Relaxed point defects in Mn2Ti3Si3 (P63/mcm)

Each is one defect in a periodic cell, named by the atoms that it adds and removes. Nearby atoms may have rearranged, and its site needn't be the most stable one. Unless it was free, the lattice is the bulk crystal's, which may come from another functional.

One Ti vacancy (Mn24Si36Ti35, net moment 42.3 μB), relaxed in r2SCAN:
95
Lattice="0 0 9.7605 10.7753 6.2211 0 -10.7753 6.2211 0" pbc="T T T"
Mn -3.591 2.075 0
Mn 0.017 4.133 0.004
Mn 0.017 8.31 0.004
Mn -3.591 10.367 0
Ti -0.87 1.469 1.22
Si 1.502 2.327 1.22
Si -2.139 3.699 1.22
Si 5.04 3.702 1.22
Ti -4.474 4.741 1.22
Ti 2.689 4.656 1.22
Si -6.624 6.221 1.22
Ti -1.85 6.221 1.22
Si 0.699 6.221 1.22
Ti 5.293 6.221 1.22
Si 7.851 6.221 1.22
Ti -4.474 7.701 1.22
Ti 2.689 7.786 1.22
Si -2.139 8.743 1.22
Si 5.04 8.741 1.22
Si 1.502 10.116 1.22
Ti -0.87 10.973 1.22
Mn -3.591 2.075 2.44
Mn 0.017 4.133 2.436
Mn 0.017 8.31 2.436
Mn -3.591 10.367 2.44
Mn 3.609 2.087 2.454
Mn 3.609 10.356 2.454
Si -7.876 6.221 3.584
Ti -5.342 6.221 3.648
Ti 1.872 6.221 3.65
Ti 0.853 1.492 3.66
Si -1.457 2.517 3.656
Si -5.042 3.709 3.657
Si 2.145 3.696 3.674
Ti -2.724 4.726 3.656
Ti 4.461 4.717 3.658
Si -0.677 6.221 3.665
Si 6.491 6.221 3.655
Ti 9.033 6.221 3.659
Ti -2.724 7.716 3.656
Ti 4.461 7.725 3.658
Si -5.042 8.734 3.657
Si 2.145 8.746 3.674
Si -1.457 9.925 3.656
Ti 0.853 10.951 3.66
Mn -3.593 2.075 4.88
Mn 0.003 4.143 4.879
Mn 7.182 4.146 4.88
Mn -7.179 4.155 4.883
Mn -7.179 8.287 4.883
Mn 0.003 8.299 4.879
Ti -0.861 1.498 6.1
Si 1.458 2.512 6.1
Si -2.138 3.706 6.1
Si 5.047 3.702 6.1
Ti -4.453 4.722 6.1
Ti 2.729 4.721 6.1
Ti -9.029 6.221 6.1
Si -6.49 6.221 6.1
Ti -1.857 6.221 6.1
Si 0.69 6.221 6.1
Ti 5.32 6.221 6.1
Si 7.867 6.221 6.1
Ti -4.453 7.72 6.1
Ti 2.729 7.721 6.1
Si -2.138 8.736 6.1
Si 5.047 8.741 6.1
Si 1.458 9.93 6.1
Ti -0.861 10.944 6.1
Mn -3.593 2.075 7.321
Mn 0.003 4.143 7.322
Mn 7.182 4.146 7.321
Mn -7.179 4.155 7.318
Mn -7.179 8.287 7.318
Mn 0.003 8.299 7.322
Ti 0.853 1.492 8.541
Si -1.457 2.517 8.544
Si -5.042 3.709 8.543
Si 2.145 3.696 8.527
Ti -2.724 4.726 8.545
Ti 4.461 4.717 8.542
Si -0.677 6.221 8.535
Si 6.491 6.221 8.546
Ti 9.033 6.221 8.542
Ti -2.724 7.716 8.545
Ti 4.461 7.725 8.542
Si -5.042 8.734 8.543
Si 2.145 8.746 8.527
Si -1.457 9.925 8.544
Ti 0.853 10.951 8.541
Si -7.876 6.221 8.616
Ti -5.342 6.221 8.552
Ti 1.872 6.221 8.551
Mn 3.609 2.087 9.747
Mn 3.609 10.356 9.747

One Mn vacancy (Mn23Si36Ti36, net moment 40.2 μB), relaxed in r2SCAN:
95
Lattice="0 0 9.7605 10.7753 6.2211 0 -10.7753 6.2211 0" pbc="T T T"
Mn -3.581 2.08 0
Mn 3.581 2.08 0
Mn -7.184 4.147 0.002
Mn 0 8.282 0
Ti -0.876 1.477 1.238
Si 1.444 2.528 1.197
Si -2.125 3.707 1.197
Si 5.049 3.696 1.217
Ti -4.461 4.707 1.224
Ti 2.751 4.724 1.238
Ti -9.03 6.226 1.224
Si -6.491 6.22 1.217
Ti -1.875 6.241 1.238
Si 0.681 6.207 1.197
Ti 5.314 6.213 1.22
Si 7.86 6.222 1.217
Ti -4.446 7.717 1.22
Ti 2.715 7.73 1.224
Si -2.134 8.746 1.217
Si 5.04 8.732 1.217
Si 1.451 9.933 1.217
Ti -0.868 10.954 1.22
Mn -7.184 4.147 2.441
Mn 0 4.147 2.371
Mn 7.184 4.147 2.442
Mn -7.182 8.286 2.442
Mn 0.007 8.3 2.442
Mn 7.176 8.298 2.442
Ti 0.868 1.5 3.658
Si -1.454 2.524 3.677
Si -5.047 3.697 3.666
Si 2.133 3.7 3.677
Ti -2.727 4.719 3.658
Ti 4.456 4.715 3.656
Si -7.862 6.223 3.666
Ti -5.312 6.216 3.659
Si -0.678 6.218 3.677
Ti 1.859 6.223 3.658
Si 6.494 6.22 3.661
Ti 9.038 6.226 3.656
Ti -2.719 7.723 3.656
Ti 4.447 7.714 3.659
Si -5.042 8.735 3.661
Si 2.134 8.743 3.666
Si -1.452 9.929 3.661
Ti 0.865 10.955 3.659
Mn -7.184 4.147 4.88
Mn 0 4.147 4.88
Mn 7.184 4.147 4.88
Mn -7.176 8.29 4.88
Mn 0 8.304 4.88
Mn 7.176 8.29 4.88
Ti -0.868 1.5 6.103
Si 1.454 2.524 6.083
Si -2.133 3.7 6.083
Si 5.047 3.697 6.094
Ti -4.456 4.715 6.105
Ti 2.727 4.719 6.103
Ti -9.038 6.226 6.105
Si -6.494 6.22 6.1
Ti -1.859 6.223 6.103
Si 0.678 6.218 6.083
Ti 5.312 6.216 6.101
Si 7.862 6.223 6.094
Ti -4.447 7.714 6.101
Ti 2.719 7.723 6.105
Si -2.134 8.743 6.094
Si 5.042 8.735 6.1
Si 1.452 9.929 6.1
Ti -0.865 10.955 6.101
Mn -7.184 4.147 7.318
Mn 7.184 4.147 7.32
Mn -7.176 8.298 7.319
Mn -0.007 8.3 7.319
Mn 7.182 8.286 7.319
Mn 0 4.147 7.39
Ti 0.876 1.477 8.522
Si -5.049 3.696 8.543
Ti -2.751 4.724 8.522
Ti 4.461 4.707 8.536
Si -7.86 6.222 8.543
Ti -5.314 6.213 8.541
Ti 1.875 6.241 8.522
Si 6.491 6.22 8.544
Ti 9.03 6.226 8.536
Ti -2.715 7.73 8.536
Ti 4.446 7.717 8.541
Si -5.04 8.732 8.544
Si 2.134 8.746 8.543
Si -1.451 9.933 8.544
Ti 0.868 10.954 8.541
Si -1.444 2.528 8.564
Si 2.125 3.707 8.564
Si -0.681 6.207 8.564
Mn 7.184 4.147 9.758

One Si vacancy (Mn24Si35Ti36, net moment 40.7 μB), relaxed in r2SCAN:
95
Lattice="0 0 9.7605 10.7753 6.2211 0 -10.7753 6.2211 0" pbc="T T T"
Mn 0.002 4.134 0.004
Mn 0.002 8.309 0.004
Ti -0.838 1.47 1.22
Si 1.484 2.458 1.22
Si -2.16 3.694 1.22
Si 5.048 3.706 1.22
Ti 2.717 4.705 1.22
Ti -4.524 4.771 1.22
Ti -8.469 6.221 1.22
Ti -1.873 6.221 1.22
Si 0.681 6.221 1.22
Ti 5.33 6.221 1.22
Si 7.877 6.221 1.22
Ti -4.524 7.671 1.22
Ti 2.717 7.737 1.22
Si -2.16 8.748 1.22
Si 5.048 8.736 1.22
Si 1.484 9.984 1.22
Ti -0.838 10.972 1.22
Mn 0.002 4.134 2.436
Mn 7.182 4.151 2.442
Mn 0.002 8.309 2.436
Mn 7.182 8.291 2.442
Mn 3.61 2.111 2.463
Mn 3.61 10.331 2.463
Ti 0.873 1.475 3.643
Ti 0.873 10.967 3.643
Si -1.445 2.509 3.654
Si -5.041 3.707 3.661
Si 2.133 3.702 3.675
Ti -2.723 4.719 3.664
Ti 4.456 4.722 3.66
Si -7.83 6.221 3.711
Ti -5.318 6.221 3.664
Si -0.689 6.221 3.659
Ti 1.853 6.221 3.658
Si 6.493 6.221 3.659
Ti 9.034 6.221 3.669
Ti -2.723 7.723 3.664
Ti 4.456 7.721 3.66
Si -5.041 8.735 3.661
Si 2.133 8.741 3.675
Si -1.445 9.933 3.654
Mn -3.585 2.073 4.88
Mn 3.601 2.092 4.893
Mn -0.003 4.146 4.88
Mn -0.003 8.296 4.88
Mn -3.585 10.369 4.88
Mn 3.601 10.35 4.893
Ti -0.86 1.492 6.1
Si 1.455 2.518 6.1
Si -2.133 3.701 6.1
Si 5.052 3.707 6.1
Ti -4.454 4.716 6.1
Ti 2.729 4.726 6.1
Ti -9.049 6.221 6.1
Si -6.503 6.221 6.1
Ti -1.864 6.221 6.1
Si 0.683 6.221 6.1
Ti 5.326 6.221 6.1
Si 7.87 6.221 6.1
Ti -4.454 7.726 6.1
Ti 2.729 7.717 6.1
Si -2.133 8.741 6.1
Si 5.052 8.735 6.1
Si 1.455 9.924 6.1
Ti -0.86 10.95 6.1
Mn -3.585 2.073 7.321
Mn 3.601 2.092 7.308
Mn -0.003 4.146 7.321
Mn -0.003 8.296 7.321
Mn -3.585 10.369 7.321
Mn 3.601 10.35 7.308
Si -1.445 2.509 8.546
Si -5.041 3.707 8.539
Si 2.133 3.702 8.526
Ti -2.723 4.719 8.537
Ti 4.456 4.722 8.541
Si -7.83 6.221 8.49
Ti -5.318 6.221 8.537
Si -0.689 6.221 8.542
Ti 1.853 6.221 8.543
Si 6.493 6.221 8.541
Ti 9.034 6.221 8.532
Ti -2.723 7.723 8.537
Ti 4.456 7.721 8.541
Si -5.041 8.735 8.539
Si 2.133 8.741 8.526
Si -1.445 9.933 8.546
Ti 0.873 1.475 8.557
Ti 0.873 10.967 8.557
Mn 3.61 2.111 9.738
Mn 3.61 10.331 9.738
Mn 7.182 4.151 9.758
Mn 7.182 8.291 9.758
